Relaxed structures from a DFT study of H2S adsorbed on bare TiC(100)

They can include metastable forms and reference structures, such as a clean host or a free molecule. Learned potentials proposed many of the starting structures, and made any amorphous part.

A slab (C52H2STi52), relaxed in vdW-DF2 with the first 52 atoms held:
107
Lattice="11.2415 0 0 0 11.2415 0 0 0 24.492" pbc="T T F"
C 0 0 5.103
Ti 2.161 0.433 5.103
C 4.324 0.864 5.103
Ti 6.485 1.297 5.103
C 8.647 1.73 5.103
Ti 10.809 2.161 5.103
C 1.73 2.594 5.103
Ti 3.891 3.027 5.103
C 6.053 3.459 5.103
Ti 8.215 3.891 5.103
C 10.376 4.324 5.103
Ti 1.297 4.755 5.103
C 3.459 5.188 5.103
Ti 5.621 5.621 5.103
C 7.782 6.053 5.103
Ti 9.945 6.485 5.103
C 0.864 6.918 5.103
Ti 3.027 7.351 5.103
C 5.188 7.782 5.103
Ti 7.351 8.215 5.103
C 9.512 8.647 5.103
Ti 0.433 9.079 5.103
C 2.594 9.512 5.103
Ti 4.755 9.945 5.103
C 6.918 10.376 5.103
Ti 9.079 10.809 5.103
Ti 0 0 7.307
C 2.161 0.433 7.307
Ti 4.324 0.864 7.307
C 6.485 1.297 7.307
Ti 8.647 1.73 7.307
C 10.809 2.161 7.307
Ti 1.73 2.594 7.307
C 3.891 3.027 7.307
Ti 6.053 3.459 7.307
C 8.215 3.891 7.307
Ti 10.376 4.324 7.307
C 1.297 4.755 7.307
Ti 3.459 5.188 7.307
C 5.621 5.621 7.307
Ti 7.782 6.053 7.307
C 9.945 6.485 7.307
Ti 0.864 6.918 7.307
C 3.027 7.351 7.307
Ti 5.188 7.782 7.307
C 7.351 8.215 7.307
Ti 9.512 8.647 7.307
C 0.433 9.079 7.307
Ti 2.594 9.512 7.307
C 4.755 9.945 7.307
Ti 6.918 10.376 7.307
C 9.079 10.809 7.307
Ti 2.167 0.44 9.479
C 4.319 0.868 9.509
Ti 6.479 1.3 9.482
C 8.647 1.726 9.523
Ti 10.809 2.168 9.479
C 1.729 2.598 9.51
Ti 3.893 3.03 9.474
C 6.048 3.462 9.505
Ti 8.209 3.901 9.467
C 10.374 4.325 9.508
Ti 1.301 4.748 9.469
C 3.459 5.188 9.506
Ti 5.619 5.618 9.475
C 7.779 6.048 9.507
Ti 9.943 6.471 9.471
C 0.865 6.916 9.517
Ti 3.034 7.344 9.477
C 5.189 7.782 9.509
Ti 7.338 8.211 9.477
C 9.511 8.652 9.535
Ti 0.435 9.082 9.502
C 2.595 9.513 9.522
Ti 4.755 9.946 9.464
C 6.92 10.379 9.529
Ti 9.095 10.812 9.477
C 11.235 11.238 9.535
Ti 4.32 0.88 11.619
Ti 8.614 1.803 11.601
Ti 1.739 2.61 11.617
Ti 6.039 3.465 11.617
Ti 10.374 4.325 11.616
Ti 3.465 5.187 11.617
Ti 7.769 6.041 11.616
Ti 0.882 6.862 11.6
Ti 5.184 7.77 11.619
Ti 9.462 8.57 11.601
Ti 2.648 9.516 11.604
Ti 6.853 10.375 11.617
Ti 0.048 0.069 11.663
C 2.164 0.448 11.729
C 6.464 1.313 11.716
C 10.811 2.186 11.732
C 3.888 3.033 11.729
C 8.205 3.895 11.73
C 1.298 4.76 11.725
C 5.617 5.619 11.727
C 9.931 6.477 11.73
C 3.039 7.341 11.722
C 7.34 8.204 11.726
C 4.755 9.947 11.743
C 0.454 9.065 11.782
C 9.042 10.818 11.89
H 0.485 8.912 12.885
S 9.601 10.915 13.637
H 9.613 9.589 14.048

A slab (C52H2STi52), relaxed in RPBE with the first 52 atoms held:
107
Lattice="11.1137 0 0 0 11.1137 0 0 0 24.2136" pbc="T T F"
C 0 0 5.045
Ti 2.137 0.428 5.045
C 4.275 0.855 5.045
Ti 6.412 1.282 5.045
C 8.548 1.71 5.045
Ti 10.686 2.137 5.045
C 1.71 2.565 5.045
Ti 3.847 2.992 5.045
C 5.984 3.419 5.045
Ti 8.122 3.847 5.045
C 10.258 4.275 5.045
Ti 1.282 4.702 5.045
C 3.419 5.129 5.045
Ti 5.557 5.557 5.045
C 7.694 5.984 5.045
Ti 9.832 6.412 5.045
C 0.855 6.839 5.045
Ti 2.992 7.267 5.045
C 5.129 7.694 5.045
Ti 7.267 8.122 5.045
C 9.404 8.548 5.045
Ti 0.428 8.976 5.045
C 2.565 9.404 5.045
Ti 4.702 9.832 5.045
C 6.839 10.258 5.045
Ti 8.976 10.686 5.045
Ti 0 0 7.224
C 2.137 0.428 7.224
Ti 4.275 0.855 7.224
C 6.412 1.282 7.224
Ti 8.548 1.71 7.224
C 10.686 2.137 7.224
Ti 1.71 2.565 7.224
C 3.847 2.992 7.224
Ti 5.984 3.419 7.224
C 8.122 3.847 7.224
Ti 10.258 4.275 7.224
C 1.282 4.702 7.224
Ti 3.419 5.129 7.224
C 5.557 5.557 7.224
Ti 7.694 5.984 7.224
C 9.832 6.412 7.224
Ti 0.855 6.839 7.224
C 2.992 7.267 7.224
Ti 5.129 7.694 7.224
C 7.267 8.122 7.224
Ti 9.404 8.548 7.224
C 0.428 8.976 7.224
Ti 2.565 9.404 7.224
C 4.702 9.832 7.224
Ti 6.839 10.258 7.224
C 8.976 10.686 7.224
Ti 2.143 0.433 9.373
C 4.271 0.857 9.399
Ti 6.406 1.285 9.375
C 8.549 1.707 9.412
Ti 10.686 2.144 9.373
C 1.709 2.567 9.4
Ti 3.848 2.995 9.37
C 5.98 3.423 9.396
Ti 8.116 3.856 9.364
C 10.257 4.275 9.399
Ti 1.286 4.694 9.366
C 3.42 5.128 9.397
Ti 5.555 5.555 9.37
C 7.69 5.981 9.398
Ti 9.83 6.399 9.367
C 0.855 6.838 9.407
Ti 2.998 7.262 9.372
C 5.129 7.694 9.4
Ti 7.256 8.118 9.372
C 9.403 8.553 9.423
Ti 0.43 8.977 9.391
C 2.564 9.404 9.411
Ti 4.702 9.832 9.362
C 6.842 10.262 9.416
Ti 8.988 10.69 9.377
C 11.108 11.11 9.424
Ti 0.043 0.059 11.526
Ti 4.272 0.868 11.491
Ti 8.519 1.778 11.477
Ti 1.718 2.576 11.489
Ti 5.973 3.426 11.489
Ti 10.256 4.276 11.488
Ti 3.424 5.127 11.489
Ti 7.682 5.976 11.488
Ti 0.87 6.788 11.473
Ti 5.125 7.684 11.491
Ti 9.361 8.48 11.473
Ti 2.613 9.408 11.477
Ti 6.778 10.257 11.488
C 2.143 0.441 11.61
C 6.392 1.297 11.6
C 10.687 2.161 11.617
C 3.845 2.998 11.612
C 8.111 3.852 11.613
C 1.283 4.704 11.609
C 5.553 5.556 11.611
C 9.819 6.402 11.613
C 3.004 7.257 11.606
C 7.257 8.112 11.611
C 4.701 9.834 11.626
C 0.448 8.962 11.662
C 8.941 10.694 11.755
H 0.447 8.817 12.776
S 9.499 10.859 13.479
H 9.439 9.559 13.966
